Relaxed point defects in GeS2 (I-42d)

Each is one defect in a periodic cell, named by the atoms that it adds and removes. Nearby atoms may have rearranged, and its site needn't be the most stable one. Unless it was free, the lattice is the bulk crystal's, which may come from another functional.

Cr in place of one Ge atom (CrGe15S32, atomic moments summing to 1.8 μB), relaxed in r2SCAN:
48
Lattice="-11.3525 0 0 0 -11.3525 0 -5.6762 -5.6762 9.018" pbc="T T T"
S -10.099 -9.941 1.085
S -4.379 -9.941 1.135
S -6.979 -7.101 1.119
S -1.305 -7.101 1.115
S -10.055 -4.266 1.126
S -4.38 -4.259 1.128
S -6.982 -1.421 1.119
S -1.263 -1.427 1.086
Ge -11.355 -8.509 2.255
Ge -5.676 -8.51 2.254
Ge -11.355 -2.848 2.257
Ge -5.676 -2.831 2.252
S -9.921 -12.89 3.366
S -4.24 -12.882 3.359
S -12.769 -9.811 3.387
S -7.099 -9.808 3.379
S -9.945 -7.202 3.384
S -4.253 -7.21 3.378
S -12.764 -4.15 3.393
S -7.081 -4.131 3.394
Ge -8.516 -14.187 4.511
Ge -14.185 -8.507 4.511
Ge -8.523 -8.508 4.502
Ge -2.839 -2.839 4.497
S -12.896 -12.773 5.633
S -9.814 -9.943 5.624
S -4.137 -9.925 5.638
S -12.878 -7.084 5.626
S -7.222 -7.099 5.637
S -9.822 -4.258 5.626
S -4.138 -4.254 5.629
S -7.216 -12.785 5.656
Ge -14.191 -11.35 6.763
Ge -8.515 -11.349 6.767
Ge -14.182 -5.67 6.754
Ge -8.521 -5.67 6.76
S -7.085 -15.769 7.929
S -12.767 -15.718 7.887
S -15.608 -12.655 7.888
S -9.927 -12.651 7.898
S -12.769 -10.047 7.885
S -7.088 -10.044 7.883
S -9.93 -6.973 7.894
S -15.602 -6.933 7.921
Ge -11.357 -17.026 9.015
Ge -11.356 -11.35 9.015
Ge -5.679 -11.354 9.011
Cr -5.676 -5.687 9.014

Cr in place of one Ge atom (CrGe15S32, charge -2, atomic moments summing to 3.3 μB), relaxed in r2SCAN:
48
Lattice="-11.3525 0 0 0 -11.3525 0 -5.6762 -5.6762 9.018" pbc="T T T"
Ge -5.67 -11.354 0.013
Ge -5.68 -5.675 0.005
S -9.957 -9.722 0.937
S -1.399 -1.58 0.985
S -6.981 -7.109 1.117
S -10.084 -4.293 1.15
S -4.379 -4.262 1.137
S -4.388 -9.952 1.191
S -1.29 -7.049 1.153
S -6.96 -1.419 1.17
Ge -11.245 -8.514 2.156
Ge -11.477 -2.836 2.169
Ge -5.689 -8.517 2.283
Ge -5.667 -2.839 2.29
S -9.972 -12.908 3.28
S -12.737 -9.806 3.274
S -4.238 -12.934 3.442
S -7.126 -9.771 3.433
S -4.249 -7.215 3.378
S -7.099 -4.138 3.392
S -9.98 -7.172 3.457
S -12.741 -4.179 3.47
Ge -14.102 -8.507 4.447
Ge -8.597 -2.845 4.459
Ge -8.535 -8.439 4.553
Ge -14.186 -2.914 4.57
S -12.825 -7.057 5.527
S -9.87 -4.292 5.549
S -12.891 -12.775 5.646
S -7.271 -12.792 5.589
S -9.829 -9.929 5.633
S -4.087 -9.903 5.581
S -7.241 -7.061 5.718
S -4.116 -4.306 5.738
Ge -8.523 -11.355 6.737
Ge -14.192 -11.335 6.739
Ge -14.166 -5.797 6.837
Ge -8.517 -5.555 6.838
S -15.614 -12.635 7.845
S -7.082 -10.06 7.829
S -12.716 -15.751 7.859
S -9.921 -12.649 7.909
S -12.773 -10.046 7.899
S -9.965 -6.952 7.862
S -7.267 -15.629 8.026
S -15.383 -7.085 8.049
Ge -5.684 -11.351 9.003
Cr -17.008 -5.684 8.989

Cr in place of one Ge atom (CrGe15S32, charge -4, atomic moments summing to 3.3 μB), loosely relaxed in r2SCAN:
48
Lattice="-11.3525 0 0 0 -11.3525 0 -5.6762 -5.6762 9.018" pbc="T T T"
Ge -5.667 -5.576 0.068
S -10.099 -10.024 0.923
S -1.248 -7.121 0.949
S -1.244 -1.402 0.891
S -4.42 -9.865 1.092
S -7 -7.042 1.122
S -10.08 -4.365 1.116
S -4.322 -4.226 1.212
S -6.898 -1.399 1.24
Ge -11.259 -8.611 2.029
Ge -11.466 -2.791 2.089
Ge -5.721 -8.494 2.258
Ge -5.526 -2.715 2.397
S -9.851 -12.922 3.167
S -12.834 -9.772 3.172
S -10.029 -7.263 3.328
S -4.277 -7.168 3.314
S -4.107 -12.808 3.443
S -7.099 -9.767 3.423
S -6.982 -4.092 3.43
S -12.687 -3.99 3.449
Ge -2.76 -8.438 4.384
Ge -8.588 -2.877 4.416
Ge -8.497 -8.38 4.593
Ge -14.12 -14.176 4.916
S -9.871 -4.387 5.418
S -12.672 -12.365 5.468
S -12.892 -6.947 5.451
S -7.311 -12.851 5.643
S -9.835 -9.979 5.568
S -4.04 -9.786 5.617
S -7.113 -7.041 5.99
S -4.677 -4.809 6.342
Ge -8.553 -11.353 6.725
Ge -14.028 -11.198 6.694
Ge -8.551 -5.556 6.831
Ge -14.3 -5.96 6.953
S -15.485 -12.599 7.688
S -12.802 -15.804 7.823
S -7.038 -10.081 7.76
S -10.028 -6.948 7.825
S -9.935 -12.59 7.977
S -12.767 -9.906 8.036
S -7.44 -15.607 8.108
S -15.207 -7.338 8.335
Cr -5.636 -5.778 8.343
Ge -5.606 -11.39 8.895
Ge -11.383 -17.007 9.011

Cr in place of one Ge atom (CrGe15S32, charge -3, atomic moments summing to 4 μB), loosely relaxed in r2SCAN:
48
Lattice="-11.3525 0 0 0 -11.3525 0 -5.6762 -5.6762 9.018" pbc="T T T"
Ge -5.683 -5.725 0.043
Ge -5.615 -0.003 0.005
S -9.984 -9.796 0.931
S -1.419 -1.53 0.976
S -1.282 -7.066 1.133
S -10.124 -4.273 1.075
S -4.379 -4.268 1.133
S -4.375 -9.953 1.211
S -6.99 -7.118 1.185
S -6.934 -1.406 1.152
Ge -11.185 -8.502 2.15
Ge -11.507 -2.814 2.109
Ge -5.723 -8.569 2.345
Ge -5.665 -2.839 2.274
S -9.976 -12.926 3.218
S -12.721 -9.783 3.255
S -7.114 -4.131 3.347
S -9.942 -7.175 3.422
S -4.239 -7.236 3.372
S -4.259 -12.954 3.477
S -7.124 -9.748 3.534
S -12.742 -4.157 3.452
Ge -14.079 -8.504 4.438
Ge -8.62 -2.847 4.427
Ge -14.177 -2.915 4.587
Ge -8.557 -8.413 4.796
S -12.781 -7.054 5.499
S -9.874 -4.286 5.527
S -7.315 -12.828 5.6
S -10.009 -10.202 5.573
S -4.06 -9.903 5.585
S -12.872 -12.773 5.65
S -4.106 -4.327 5.746
S -7.034 -6.742 5.776
Ge -8.642 -11.429 6.731
Ge -14.18 -11.338 6.749
Ge -14.116 -5.805 6.819
Ge -8.45 -5.451 6.851
S -15.636 -12.633 7.815
S -7.162 -10.094 7.773
S -9.909 -6.919 7.822
S -12.679 -15.757 7.853
S -9.912 -12.741 8.038
S -12.78 -10.077 7.952
S -15.3 -7.099 8.045
S -7.371 -15.476 8.145
Cr -5.682 -5.662 8.755
Ge -5.733 -11.347 8.958

Cr in place of one Ge atom (CrGe15S32, charge -1, atomic moments summing to 2.6 μB), loosely relaxed in r2SCAN:
48
Lattice="-11.3525 0 0 0 -11.3525 0 -5.6762 -5.6762 9.018" pbc="T T T"
Ge -5.674 -11.351 0.014
Ge -5.679 -5.677 0.004
S -1.256 -1.396 1.047
S -10.107 -9.959 1.052
S -6.981 -7.105 1.123
S -1.302 -7.079 1.133
S -10.064 -4.285 1.144
S -4.377 -4.263 1.133
S -4.39 -9.946 1.18
S -6.964 -1.42 1.158
Ge -11.329 -8.546 2.198
Ge -11.385 -2.802 2.196
Ge -5.688 -8.513 2.282
Ge -5.663 -2.836 2.277
S -9.912 -12.878 3.315
S -12.781 -9.819 3.338
S -4.233 -12.91 3.41
S -7.117 -9.788 3.421
S -9.96 -7.215 3.383
S -4.263 -7.209 3.394
S -12.745 -4.132 3.39
S -7.077 -4.135 3.405
Ge -14.157 -8.51 4.49
Ge -8.533 -8.47 4.535
Ge -14.18 -2.878 4.535
Ge -8.553 -2.836 4.482
S -12.831 -7.074 5.546
S -9.872 -4.278 5.54
S -7.244 -12.791 5.635
S -9.823 -9.928 5.644
S -4.118 -9.923 5.626
S -12.89 -12.784 5.653
S -7.251 -7.045 5.678
S -4.106 -4.309 5.679
Ge -14.192 -11.352 6.761
Ge -8.519 -11.35 6.76
Ge -14.144 -5.759 6.796
Ge -8.551 -5.578 6.796
S -12.729 -15.738 7.867
S -15.615 -12.655 7.876
S -9.925 -12.652 7.906
S -12.772 -10.051 7.896
S -7.084 -10.049 7.866
S -9.953 -6.956 7.876
S -7.282 -15.63 8.003
S -15.389 -7.054 8.028
Cr -5.678 -5.678 8.822
Ge -5.681 -11.354 9.013

Cr in place of one Ge atom (CrGe15S32, charge +1, atomic moments summing to 1 μB), relaxed in r2SCAN:
48
Lattice="-11.3525 0 0 0 -11.3525 0 -5.6762 -5.6762 9.018" pbc="T T T"
Ge -5.684 -11.349 0.015
S -10.145 -10.027 1.133
S -4.369 -9.94 1.129
S -6.974 -7.102 1.124
S -1.315 -7.122 1.077
S -4.388 -4.257 1.133
S -10.037 -4.245 1.089
S -6.999 -1.42 1.115
S -1.213 -1.345 1.13
Ge -5.692 -2.835 2.248
Ge -11.395 -8.481 2.281
Ge -5.663 -8.502 2.254
Ge -11.309 -2.875 2.281
S -9.916 -7.211 3.338
S -12.793 -4.141 3.34
S -9.93 -12.891 3.405
S -4.253 -12.875 3.35
S -12.756 -9.812 3.42
S -7.081 -9.813 3.376
S -4.239 -7.201 3.38
S -7.094 -4.135 3.401
Ge -8.5 -14.183 4.531
Ge -8.516 -8.524 4.491
Ge -2.851 -8.513 4.522
Ge -2.845 -2.822 4.48
S -12.886 -12.789 5.627
S -9.822 -9.931 5.619
S -4.144 -9.942 5.64
S -7.22 -7.09 5.61
S -4.144 -4.265 5.588
S -7.207 -12.773 5.666
S -12.887 -7.115 5.674
S -9.817 -4.236 5.673
Ge -8.55 -5.713 6.739
Ge -14.158 -5.629 6.721
Ge -14.185 -11.365 6.757
Ge -8.519 -11.334 6.766
S -7.009 -15.815 7.897
S -12.792 -15.709 7.923
S -15.603 -12.664 7.894
S -9.923 -12.641 7.893
S -12.768 -10.058 7.875
S -7.085 -10.033 7.887
S -9.913 -6.985 7.935
S -15.693 -6.88 7.87
Ge -11.356 -11.351 9.016
Ge -5.675 -11.352 8.997
Cr -5.676 -5.685 9.017

Cr in place of one Ge atom (CrGe31S64, charge +2), relaxed in r2SCAN:
96
Lattice="0 -11.3525 -9.018 -11.3525 0 -9.018 11.3525 0 -9.018" pbc="T T T"
S -1.411 -9.807 -23.618
Ge -2.859 -8.495 -22.506
Ge 2.849 -8.522 -22.526
S -4.151 -9.945 -21.417
S 1.535 -9.923 -21.402
S -1.54 -7.082 -21.403
Ge -2.838 -11.351 -20.284
S -1.424 -10.052 -19.158
S 4.29 -10.057 -19.181
S -4.25 -6.97 -19.161
S 1.426 -6.972 -19.155
S -1.413 -4.354 -19.162
S -7.176 -10.034 -19.079
Ge -0.003 -5.672 -18.051
Cr -11.35 -11.347 -18.031
Ge 5.681 -11.345 -18.02
S 1.319 -4.175 -16.992
S -10.164 -10.012 -16.938
S -4.378 -9.927 -16.921
S 1.304 -9.926 -16.917
S 7 -9.934 -16.911
S -6.976 -7.091 -16.902
S -1.296 -7.062 -16.893
S 4.38 -7.098 -16.915
S -4.373 -4.259 -16.905
S -1.179 -1.328 -16.931
Ge -5.68 -8.516 -15.783
Ge 0.002 -8.512 -15.795
Ge 5.694 -8.503 -15.794
Ge -5.668 -2.836 -15.784
Ge 5.664 -2.845 -15.789
Ge 11.294 -8.454 -15.706
Ge 0.065 -2.892 -15.707
S -7.11 -9.822 -14.664
S -1.427 -9.814 -14.672
S 4.268 -9.806 -14.675
S -9.899 -7.21 -14.691
S 1.405 -7.198 -14.657
S 7.113 -7.204 -14.662
S -1.448 -4.137 -14.696
S 4.244 -4.147 -14.662
S -4.238 -1.528 -14.664
S -4.275 -7.214 -14.637
S -7.073 -4.137 -14.636
S 1.418 -1.541 -14.598
Ge 2.857 -8.488 -13.568
Ge -2.826 -8.503 -13.544
Ge 2.865 -2.856 -13.487
Ge -2.844 -2.829 -13.51
S 1.543 -9.938 -12.457
S -4.137 -9.898 -12.359
S -7.211 -7.074 -12.42
S -1.524 -7.111 -12.389
S 4.15 -7.111 -12.393
S -4.137 -4.277 -12.42
S 1.544 -4.268 -12.383
S -9.823 -4.238 -12.389
S 7.208 -4.235 -12.39
S -7.214 -1.45 -12.36
S -1.532 -1.428 -12.385
S 4.156 -1.406 -12.398
Ge 2.896 -11.288 -11.348
Ge -8.514 -5.67 -11.273
Ge -2.834 -5.681 -11.273
Ge 2.848 -5.692 -11.264
Ge 8.508 -5.658 -11.265
Ge 8.462 -0.056 -11.344
Ge 2.842 0 -11.266
S -4.258 -6.974 -10.152
S -7.09 -4.376 -10.152
S -4.288 -1.294 -10.167
S -1.331 -10.163 -10.111
S 1.416 -6.995 -10.146
S -1.423 -4.378 -10.136
S 4.253 -4.38 -10.14
S 1.427 -1.298 -10.141
S 7.177 -1.312 -10.063
S -10.022 -1.177 -10.114
Ge -5.674 -5.675 -9.018
Ge 0.007 -5.677 -9.033
Ge 5.678 -5.676 -9.018
Ge -5.677 -0.005 -9.005
Ge 0.002 0.001 -9.018
S -1.315 -7.17 -7.969
S -4.377 -4.25 -7.895
S 1.298 -4.287 -7.873
S -6.993 -1.415 -7.892
S -1.298 -1.424 -7.896
S 4.381 -1.424 -7.901
Ge 0.002 -2.839 -6.773
S -4.265 -1.539 -5.652
S 1.431 -1.532 -5.654
S -1.403 -4.149 -5.635
Ge -2.851 -2.855 -4.545
Ge 2.83 -2.846 -4.529
S -1.537 -1.406 -3.436

One interstitial H atom (Ge16HS32, charge +1), loosely relaxed in r2SCAN:
49
Lattice="-11.3525 0 0 0 -11.3525 0 -5.6762 -5.6762 9.018" pbc="T T T"
Ge -5.647 -11.348 0.028
Ge -11.352 -5.659 0.015
Ge -5.646 -5.681 0.027
H -9.806 -9.064 0.211
S -1.311 -7.11 1.122
S -10.034 -4.269 1.143
S -6.947 -1.426 1.135
S -10.079 -9.955 1.192
S -4.34 -9.938 1.153
S -6.939 -7.101 1.166
S -4.351 -4.262 1.15
S -1.297 -1.4 1.162
Ge -5.637 -8.522 2.284
Ge -11.331 -2.848 2.269
Ge -5.65 -2.839 2.274
Ge -11.404 -8.395 2.394
S -9.93 -12.872 3.377
S -4.231 -12.89 3.406
S -12.713 -9.826 3.442
S -7.063 -9.817 3.414
S -9.853 -7.169 3.372
S -4.207 -7.232 3.418
S -12.756 -4.142 3.383
S -7.083 -4.126 3.398
Ge -8.492 -14.159 4.51
Ge -8.474 -8.513 4.542
Ge -14.18 -2.851 4.523
Ge -14.185 -8.547 4.567
S -7.197 -12.747 5.643
S -7.19 -7.059 5.633
S -4.119 -4.302 5.634
S -9.811 -4.216 5.64
S -12.857 -12.828 5.678
S -4.121 -10.001 5.65
S -9.802 -9.909 5.655
S -12.845 -7.156 5.682
Ge -14.135 -5.69 6.748
Ge -8.523 -5.652 6.739
Ge -14.149 -11.396 6.785
Ge -8.508 -11.344 6.777
S -12.757 -15.733 7.91
S -7.047 -15.723 7.861
S -15.639 -12.668 7.891
S -9.91 -12.655 7.905
S -12.766 -10.078 7.922
S -7.085 -10.039 7.908
S -15.529 -7.009 7.92
S -9.896 -6.954 7.904
Ge -5.719 -5.784 8.912

One interstitial H atom (Ge16HS32, charge -1), loosely relaxed in r2SCAN:
49
Lattice="-11.3525 0 0 0 -11.3525 0 -5.6762 -5.6762 9.018" pbc="T T T"
Ge -5.638 -0.02 0.019
Ge -11.264 -11.228 0.447
S -9.816 -9.475 0.97
S -6.981 -7.154 1.056
S -1.279 -7.03 1.123
S -10.099 -4.327 1.095
S -4.418 -4.339 1.134
H -2.48 -3.029 1.071
S -1.67 -1.954 1.079
S -6.955 -1.452 1.128
S -4.365 -9.966 1.194
Ge -11.196 -8.36 2.228
Ge -5.658 -8.498 2.26
Ge -11.513 -3.054 2.272
Ge -5.706 -2.898 2.27
S -10.081 -12.996 3.269
S -12.641 -9.761 3.254
S -4.196 -7.192 3.327
S -7.171 -4.194 3.331
S -7.094 -9.734 3.427
S -4.281 -13.02 3.453
S -9.938 -7.051 3.537
S -12.746 -4.354 3.604
Ge -14.101 -8.515 4.418
Ge -8.611 -2.885 4.447
Ge -8.497 -8.402 4.558
Ge -14.202 -2.977 4.578
S -7.288 -12.749 5.447
S -4.089 -9.938 5.491
S -12.892 -12.809 5.582
S -9.827 -9.887 5.595
S -12.884 -7.157 5.663
S -7.154 -7.085 5.734
S -9.791 -4.294 5.701
S -4.155 -4.313 5.764
Ge -14.188 -11.356 6.664
Ge -8.542 -11.362 6.653
Ge -14.21 -5.768 6.873
Ge -8.372 -5.579 6.881
S -7.051 -10.096 7.711
S -12.686 -15.775 7.847
S -15.612 -12.66 7.76
S -9.915 -12.669 7.836
S -12.777 -10.07 7.835
S -6.95 -15.658 7.919
S -9.84 -6.944 7.932
S -15.541 -6.913 8.138
Ge -11.378 -11.399 8.947
Ge -5.679 -11.383 8.913

One interstitial H atom (Ge16HS32, atomic moments summing to 0.6 μB), loosely relaxed in r2SCAN:
49
Lattice="-11.3525 0 0 0 -11.3525 0 -5.6762 -5.6762 9.018" pbc="T T T"
Ge -5.653 -0.025 0.031
Ge -11.279 -11.2 0.102
H -2.253 -2.774 0.807
S -9.885 -9.664 1.035
S -6.955 -7.133 1.1
S -1.294 -7.076 1.115
S -10.093 -4.293 1.102
S -4.397 -4.304 1.148
S -6.966 -1.453 1.14
S -4.362 -9.967 1.173
S -1.557 -1.722 1.251
Ge -11.264 -8.427 2.237
Ge -5.648 -8.513 2.27
Ge -11.445 -3.036 2.341
Ge -5.705 -2.889 2.284
S -10.048 -12.964 3.332
S -12.671 -9.806 3.306
S -7.078 -9.776 3.419
S -4.192 -7.218 3.36
S -9.919 -7.118 3.444
S -7.162 -4.186 3.36
S -4.293 -12.986 3.461
S -12.786 -4.33 3.549
Ge -14.128 -8.551 4.459
Ge -8.505 -8.459 4.524
Ge -8.573 -2.863 4.476
Ge -14.214 -2.943 4.57
S -7.266 -12.751 5.527
S -12.889 -12.836 5.626
S -4.096 -9.975 5.552
S -9.829 -9.906 5.604
S -12.866 -7.18 5.669
S -7.19 -7.089 5.687
S -9.823 -4.269 5.666
S -4.152 -4.337 5.713
Ge -14.174 -11.38 6.72
Ge -8.54 -11.349 6.702
Ge -14.18 -5.762 6.808
Ge -8.461 -5.628 6.805
S -15.609 -12.671 7.831
S -7.061 -10.072 7.786
S -12.727 -15.783 7.874
S -7.052 -15.643 7.86
S -9.91 -12.664 7.868
S -12.77 -10.072 7.864
S -9.858 -6.966 7.941
S -15.604 -6.96 7.992
Ge -11.355 -11.381 8.983
Ge -5.683 -11.382 8.956

One interstitial Be atom (BeGe16S32, charge +2), relaxed in r2SCAN:
49
Lattice="-11.3525 0 0 0 -11.3525 0 -5.6762 -5.6762 9.018" pbc="T T T"
Be -2.852 -2.837 0.013
Ge -5.62 -11.39 0.088
Ge -0.084 -5.61 0.068
S -4.301 -9.933 1.118
S -1.398 -7.078 1.092
S -6.889 -6.969 1.138
S -4.26 -4.118 1.149
S -10.164 -10.044 1.167
S -10.123 -4.222 1.174
S -1.445 -1.551 1.159
S -6.932 -1.444 1.178
Ge -11.419 -8.5 2.214
Ge -5.628 -8.484 2.214
Ge -11.42 -2.912 2.4
Ge -5.624 -2.747 2.398
S -9.942 -7.18 3.244
S -7.105 -9.797 3.252
S -9.992 -12.894 3.418
S -12.79 -9.794 3.388
S -4.244 -7.186 3.376
S -7.038 -4.116 3.433
S -4.204 -12.836 3.529
S -12.821 -4.179 3.544
Ge -8.532 -8.493 4.357
Ge -8.518 -14.176 4.522
Ge -2.855 -8.497 4.52
Ge -14.198 -14.184 4.692
S -9.879 -9.868 5.505
S -7.18 -7.134 5.519
S -7.232 -12.695 5.614
S -4.157 -9.919 5.643
S -9.807 -4.295 5.622
S -12.91 -7.115 5.686
S -12.891 -12.768 5.802
S -4.158 -4.254 5.794
Ge -8.608 -11.278 6.637
Ge -8.443 -5.719 6.654
Ge -14.211 -11.283 6.823
Ge -14.198 -5.719 6.844
S -12.663 -15.811 7.9
S -7.13 -15.772 7.874
S -9.908 -12.585 7.861
S -15.735 -12.542 7.889
S -12.77 -9.95 7.923
S -7.24 -9.904 7.882
S -9.807 -7.089 7.9
S -15.623 -7.049 7.959
Ge -11.314 -11.271 8.952
Ge -5.741 -5.735 8.978

One interstitial Be atom (BeGe16S32), loosely relaxed in r2SCAN:
49
Lattice="-11.3525 0 0 0 -11.3525 0 -5.6762 -5.6762 9.018" pbc="T T T"
Be -2.959 -3.009 0.041
Ge -5.59 -0.132 0.054
Ge -11.148 -11.248 0.527
S -9.749 -9.343 0.831
S -6.97 -7.115 1.039
S -4.315 -10.02 1.141
S -1.323 -6.972 1.109
S -10.183 -4.196 1.119
S -4.354 -4.25 1.141
S -1.755 -1.845 1.188
S -6.944 -1.492 1.173
Ge -11.152 -8.314 2.118
Ge -5.641 -8.533 2.177
Ge -11.619 -2.99 2.338
Ge -5.685 -2.839 2.393
S -12.597 -9.741 3.12
S -4.185 -7.208 3.217
S -7.099 -9.757 3.334
S -10.106 -12.989 3.351
S -7.131 -4.192 3.398
S -9.927 -7.007 3.468
S -4.298 -12.969 3.591
S -12.77 -4.314 3.701
Ge -14.05 -8.498 4.306
Ge -8.491 -8.393 4.438
Ge -8.625 -2.895 4.495
Ge -14.221 -14.305 4.697
S -4.06 -9.884 5.4
S -7.325 -12.715 5.51
S -9.889 -9.847 5.462
S -12.856 -7.146 5.569
S -7.093 -7.149 5.644
S -12.924 -12.788 5.725
S -9.744 -4.371 5.75
S -4.151 -4.305 5.878
Ge -8.675 -11.317 6.578
Ge -14.226 -11.255 6.677
Ge -8.255 -5.661 6.843
Ge -14.18 -5.828 6.864
S -15.831 -12.449 7.666
S -12.554 -15.905 7.798
S -9.972 -12.632 7.806
S -7.331 -9.938 7.804
S -12.823 -9.982 7.888
S -9.772 -7.129 7.897
S -6.91 -15.763 7.968
S -15.468 -6.967 8.168
Ge -11.404 -11.348 8.92
Ge -5.78 -11.228 8.979

One interstitial Be atom (BeGe16S32, charge -2), loosely relaxed in r2SCAN:
49
Lattice="-11.3525 0 0 0 -11.3525 0 -5.6762 -5.6762 9.018" pbc="T T T"
Ge -0.034 -5.686 0.001
Ge -11.241 -11.255 0.658
S -4.346 -9.796 0.949
S -9.854 -9.31 0.965
S -6.856 -1.282 0.976
S -6.922 -6.994 1.082
S -4.308 -4.251 1.086
S -1.353 -6.985 1.182
S -10.13 -4.332 1.193
S -1.645 -2 1.192
Ge -5.571 -8.477 2.14
Ge -5.715 -2.67 2.157
Ge -11.251 -8.333 2.293
Ge -11.564 -3.108 2.411
S -7.085 -9.74 3.207
S -7.046 -4.143 3.243
S -4.223 -7.118 3.338
S -10.069 -13.12 3.45
S -4.253 -12.909 3.418
S -12.722 -9.687 3.355
S -9.973 -7.044 3.613
S -12.795 -4.35 3.79
Ge -8.402 -8.419 4.415
Ge -14.133 -8.365 4.496
Ge -8.548 -3.053 4.527
Ge -2.973 -2.936 4.625
S -9.754 -9.966 5.374
S -7.235 -12.841 5.512
S -4.132 -9.818 5.547
S -6.957 -7.104 5.46
S -12.994 -12.764 5.626
S -4.372 -4.266 5.698
S -12.985 -7.003 5.809
S -9.665 -4.499 5.875
Ge -8.569 -11.412 6.539
Ge -14.226 -11.248 6.684
Ge -8.195 -5.928 6.925
Ge -14.413 -5.596 6.978
S -15.681 -12.553 7.758
S -9.949 -12.65 7.758
S -7.153 -10.085 7.757
S -12.757 -9.973 7.814
S -9.47 -7.518 7.816
S -6.967 -15.873 8.045
S -13.205 -15.495 8.083
S -15.669 -6.907 8.172
Ge -11.297 -5.47 8.472
Ge -11.34 -11.318 8.888
Be -8.434 -8.844 8.969

One interstitial Be atom (BeGe16S32, charge -3, atomic moments summing to 0.7 μB), loosely relaxed in r2SCAN:
49
Lattice="-11.3525 0 0 0 -11.3525 0 -5.6762 -5.6762 9.018" pbc="T T T"
Ge -5.601 -5.813 0.013
Ge -11.222 -11.271 0.424
S -9.924 -4.226 0.818
S -1.115 -7.382 0.882
S -9.643 -9.579 1.034
S -7.044 -1.31 1.113
S -4.405 -9.93 1.193
S -7.03 -7.165 1.175
Be -2.416 -3.976 1.196
S -1.666 -2.043 1.158
S -4.495 -4.071 1.325
Ge -11.084 -8.495 2.226
Ge -11.404 -3.17 2.153
Ge -5.692 -8.498 2.318
Ge -5.671 -2.485 2.437
S -12.65 -4.871 2.731
S -12.637 -9.767 3.272
S -4.177 -7.16 3.288
S -7.121 -4.02 3.284
S -10.163 -13.101 3.392
S -7.024 -9.786 3.572
S -9.923 -7.133 3.576
S -4.588 -12.56 3.801
Ge -2.781 -2.707 4.221
Ge -14.037 -8.414 4.419
Ge -8.578 -2.891 4.49
Ge -8.5 -8.488 4.639
S -7.319 -12.695 5.516
S -12.868 -12.558 5.568
S -4.011 -9.727 5.615
S -12.84 -6.991 5.598
S -9.759 -4.386 5.641
S -9.876 -9.923 5.69
S -4.115 -4.11 5.67
S -7.162 -7.181 5.825
Ge -14.092 -11.219 6.722
Ge -14.261 -5.578 6.722
Ge -8.712 -11.519 6.761
Ge -8.387 -5.636 6.91
S -15.716 -12.545 7.541
S -10.101 -12.95 7.629
S -12.679 -15.659 7.756
S -6.997 -15.684 7.921
S -9.913 -6.917 7.968
S -15.502 -6.832 8.005
S -12.766 -10.05 8.076
S -7.399 -10.234 8.16
Ge -11.398 -16.951 9.007
Ge -16.951 -11.425 8.976

One interstitial Be atom (BeGe16S32, charge -1, atomic moments summing to 0.7 μB), loosely relaxed in r2SCAN:
49
Lattice="-11.3525 0 0 0 -11.3525 0 -5.6762 -5.6762 9.018" pbc="T T T"
Ge -11.215 -11.222 0.442
S -9.934 -4.256 0.938
S -9.649 -9.502 0.985
S -1.112 -7.206 1.042
Be -2.408 -3.91 1.062
S -1.681 -1.981 1.093
S -7.063 -1.386 1.084
S -4.43 -9.937 1.192
S -7.028 -7.091 1.186
S -4.512 -4.217 1.184
Ge -11.423 -3.067 2.134
Ge -11.056 -8.458 2.249
Ge -5.68 -8.485 2.32
Ge -5.775 -2.665 2.346
S -12.845 -4.646 2.856
S -12.602 -9.788 3.233
S -4.162 -7.176 3.3
S -10.134 -13.039 3.355
S -7.148 -4.1 3.367
S -4.419 -12.811 3.535
S -7.055 -9.741 3.544
S -9.91 -7.096 3.605
Ge -14.021 -8.473 4.383
Ge -2.791 -2.909 4.361
Ge -8.62 -2.874 4.513
Ge -8.477 -8.423 4.664
S -12.84 -12.708 5.539
S -4.017 -9.847 5.508
S -7.337 -12.705 5.561
S -12.836 -7.059 5.593
S -9.863 -9.873 5.713
S -9.797 -4.313 5.719
S -4.135 -4.224 5.653
S -7.141 -7.115 5.843
Ge -14.12 -11.318 6.625
Ge -8.656 -11.4 6.773
Ge -14.237 -5.684 6.758
Ge -8.383 -5.586 6.937
S -15.681 -12.62 7.57
S -12.714 -15.705 7.779
S -6.977 -15.641 7.947
S -12.786 -10.033 7.921
S -9.991 -12.721 7.957
S -15.54 -6.862 8.028
S -9.896 -6.91 7.973
S -7.268 -10.16 8.101
Ge -11.398 -16.983 9.013
Ge -16.894 -11.43 8.961
Ge -11.434 -11.4 9.007

One interstitial Be atom (BeGe16S32, charge +1, atomic moments summing to 0.6 μB), loosely relaxed in r2SCAN:
49
Lattice="-11.3525 0 0 0 -11.3525 0 -5.6762 -5.6762 9.018" pbc="T T T"
Ge -0.104 -5.581 0.028
Be -2.902 -2.925 0.055
Ge -5.598 -0.073 0.074
Ge -11.29 -11.294 0.182
S -9.93 -9.621 0.977
S -4.303 -9.972 1.142
S -6.934 -7.051 1.117
S -1.375 -7.009 1.13
S -10.17 -4.2 1.156
S -4.312 -4.181 1.157
S -1.645 -1.716 1.206
S -6.936 -1.453 1.176
Ge -5.632 -8.514 2.217
Ge -11.298 -8.395 2.187
Ge -11.553 -2.953 2.376
Ge -5.661 -2.783 2.399
S -12.695 -9.772 3.269
S -7.104 -9.779 3.312
S -4.212 -7.201 3.32
S -10.08 -12.933 3.38
S -9.936 -7.08 3.379
S -7.102 -4.139 3.409
S -4.268 -12.892 3.576
S -12.806 -4.262 3.651
Ge -14.128 -8.506 4.433
Ge -8.516 -8.443 4.411
Ge -8.589 -2.842 4.496
Ge -14.217 -14.238 4.696
S -9.893 -9.854 5.499
S -7.294 -12.702 5.565
S -4.112 -9.89 5.558
S -12.866 -7.127 5.621
S -7.138 -7.138 5.591
S -9.789 -4.33 5.666
S -12.922 -12.769 5.772
S -4.151 -4.279 5.839
Ge -8.651 -11.296 6.622
Ge -8.359 -5.68 6.739
Ge -14.227 -11.272 6.778
Ge -14.171 -5.769 6.842
S -12.602 -15.847 7.848
S -9.948 -12.607 7.849
S -15.788 -12.506 7.805
S -7.289 -9.923 7.849
S -7.028 -15.73 7.882
S -12.806 -9.971 7.937
S -9.787 -7.093 7.905
S -15.548 -6.993 8.043
Ge -11.365 -11.315 8.962
